Relaxed surfaces of Ag3In (Pm-3m)

Miller indices refer to the conventional cell with roughly a = 4.1 Å. A slab's termination, or an adsorbate's site, needn't be the most stable one. Unless it was free, the lattice is the bulk crystal's, which may come from another functional.

A (111) slab (9 Ag and 3 In atoms), relaxed in r2SCAN:
12
Lattice="5.9202 0 0 2.9601 5.127 0 0 0 19.2338" pbc="T T F"
In 5.92 3.418 7.017
Ag 1.462 0.844 7.226
Ag 4.458 0.844 7.226
Ag 2.96 3.438 7.226
In 2.96 1.709 9.617
Ag 5.92 1.709 9.617
Ag 4.44 4.273 9.617
Ag 7.4 4.273 9.617
Ag 4.458 2.574 12.007
Ag 7.383 2.574 12.007
Ag 5.92 5.107 12.007
In 0 0 12.217

A (111) slab with CO added as an adsorbate (9 Ag, 1 C, 3 In and 1 O atoms), relaxed in r2SCAN with the first 8 atoms held:
14
Lattice="5.9202 0 0 2.9601 5.127 0 0 0 19.2338" pbc="T T F"
In 5.92 3.418 5.767
Ag 1.462 0.844 5.976
Ag 4.458 0.844 5.976
Ag 2.96 3.438 5.976
In 2.96 1.709 8.367
Ag 5.92 1.709 8.367
Ag 4.44 4.273 8.367
Ag 7.4 4.273 8.367
Ag 4.462 2.584 10.743
Ag 5.913 5.098 10.743
In 5.899 0.012 10.947
Ag 7.374 2.579 10.957
C 1.575 2.509 13.177
O 7.293 2.626 14.286

A (111) slab with CO added as an adsorbate (9 Ag, 1 C, 3 In and 1 O atoms), relaxed in r2SCAN with the first 8 atoms held:
14
Lattice="5.9202 0 0 2.9601 5.127 0 0 0 19.2338" pbc="T T F"
In 5.92 3.418 5.767
Ag 1.462 0.844 5.976
Ag 4.458 0.844 5.976
Ag 2.96 3.438 5.976
In 2.96 1.709 8.367
Ag 5.92 1.709 8.367
Ag 4.44 4.273 8.367
Ag 7.4 4.273 8.367
Ag 2.959 0.036 10.854
Ag 1.508 2.547 10.853
Ag 4.409 2.546 10.854
In 5.919 0.001 10.961
C 5.921 3.418 12.465
O 5.919 3.419 13.616
